Relaxed structures: P-4m2 AlInAs2(100) [zincblende (110)] on F-43m BN(110)

3 cells of AlInAs2(100) on 8 of BN(110), with [011] along [001]; the film is strained by +0.7% and +0.0% in the plane and −0.1% along its normal. The learned potential PET-MAD placed the film on the substrate, for up to three pairs of terminations. DFT then relaxed up to 6 Å on each side of the interface, with the rest of the substrate held and the rest of the film rigid, and the same atoms of each slab alone.

The strained slab of P-4m2 AlInAs2(100) [zincblende (110)] alone (18 Al, 36 As and 18 In atoms), relaxed in r2SCAN+rVV10:
72
Lattice="0 7.2211 0 -10.2122 0 0 0 0 38.4" pbc="T T F"
As -0.428 0.023 7.583
As -3.832 2.43 7.583
As -7.236 4.838 7.583
Al -1.511 2.102 8.339
Al -4.915 4.509 8.339
Al -8.319 6.916 8.339
In -4.662 1.257 9.815
In -8.066 3.664 9.815
In -1.258 6.071 9.816
As -7.286 1.155 9.993
As -0.478 3.562 9.993
As -3.882 5.97 9.993
Al -8.091 0.019 12.04
As -0.365 0.113 11.977
Al -1.283 2.426 12.04
As -3.769 2.52 11.977
Al -4.687 4.833 12.04
As -7.173 4.927 11.977
As -7.303 1.135 14.08
In -4.681 1.231 14.08
As -0.495 3.542 14.08
In -8.085 3.639 14.08
As -3.899 5.949 14.08
In -1.277 6.046 14.08
Al -8.082 0.027 16.149
As -0.344 0.135 16.149
Al -1.274 2.434 16.149
As -3.749 2.542 16.149
Al -4.678 4.841 16.149
As -7.153 4.949 16.149
As -7.303 1.135 18.217
In -4.681 1.231 18.218
As -0.495 3.542 18.217
In -8.085 3.639 18.218
As -3.899 5.949 18.217
In -1.277 6.046 18.218
Al -8.082 0.027 20.286
As -0.344 0.135 20.286
Al -1.274 2.434 20.286
As -3.749 2.542 20.286
Al -4.678 4.841 20.286
As -7.153 4.949 20.286
As -7.303 1.135 22.354
In -4.681 1.231 22.355
As -0.495 3.542 22.354
In -8.085 3.639 22.355
As -3.899 5.949 22.354
In -1.277 6.046 22.355
Al -8.082 0.027 24.423
As -0.344 0.135 24.424
Al -1.274 2.434 24.423
As -3.749 2.542 24.424
Al -4.678 4.841 24.423
As -7.153 4.949 24.424
As -7.314 1.106 26.504
In -4.684 1.216 26.467
As -0.506 3.513 26.504
In -8.088 3.623 26.467
As -3.91 5.921 26.504
In -1.28 6.03 26.467
Al -8.079 0.021 28.623
As -0.343 0.13 28.561
Al -1.271 2.428 28.623
As -3.747 2.537 28.561
Al -4.675 4.835 28.623
As -7.151 4.944 28.561
In -4.933 0.871 30.152
In -8.337 3.278 30.152
In -1.529 5.685 30.152
As -7.426 0.952 30.8
As -0.618 3.359 30.8
As -4.022 5.766 30.8

The strained slab of P-4m2 AlInAs2(100) [zincblende (110)] alone (18 Al, 36 As and 18 In atoms), relaxed in r2SCAN+rVV10:
72
Lattice="0 7.2211 0 -10.2122 0 0 0 0 38.4" pbc="T T F"
As -1.583 2.002 7.601
As -4.986 4.408 7.601
As -8.391 6.816 7.6
In -9.3 1.92 8.24
In -2.492 4.327 8.241
In -5.896 6.734 8.24
Al -2.239 1.077 9.779
As -4.721 1.177 9.836
Al -5.642 3.484 9.78
As -8.124 3.584 9.836
Al -9.046 5.89 9.779
As -1.316 5.992 9.836
As -1.474 2.15 11.898
In -9.058 2.26 11.927
As -4.879 4.559 11.898
In -2.25 4.667 11.927
As -8.284 6.965 11.897
In -5.655 7.075 11.927
Al -2.245 1.068 13.977
As -4.72 1.175 13.977
Al -5.649 3.475 13.977
As -8.124 3.582 13.977
Al -9.054 5.882 13.977
As -1.316 5.989 13.977
As -1.466 2.175 16.045
In -9.056 2.272 16.046
As -4.871 4.582 16.045
In -2.248 4.679 16.046
As -8.275 6.989 16.045
In -5.652 7.086 16.046
Al -2.245 1.068 18.114
As -4.72 1.175 18.114
Al -5.649 3.475 18.114
As -8.124 3.582 18.114
Al -9.054 5.882 18.114
As -1.316 5.989 18.114
As -1.466 2.175 20.182
In -9.056 2.272 20.183
As -4.871 4.582 20.182
In -2.248 4.679 20.183
As -8.275 6.989 20.182
In -5.652 7.086 20.183
Al -2.245 1.068 22.251
As -4.72 1.175 22.252
Al -5.649 3.475 22.251
As -8.124 3.582 22.252
Al -9.054 5.882 22.251
As -1.316 5.989 22.252
As -1.466 2.175 24.32
In -9.056 2.272 24.32
As -4.871 4.582 24.32
In -2.248 4.679 24.32
As -8.275 6.989 24.32
In -5.652 7.086 24.32
Al -2.257 1.054 26.361
As -4.737 1.157 26.415
Al -5.661 3.461 26.361
As -8.141 3.564 26.415
Al -9.065 5.869 26.361
As -1.333 5.971 26.415
As -1.449 2.19 28.403
As -4.853 4.597 28.403
As -8.257 7.004 28.403
In -9.034 2.293 28.575
In -2.225 4.701 28.575
In -5.63 7.108 28.575
Al -2.475 0.746 30.067
Al -5.879 3.153 30.067
Al -9.283 5.56 30.067
As -4.798 1.069 30.801
As -8.202 3.476 30.801
As -1.393 5.884 30.801
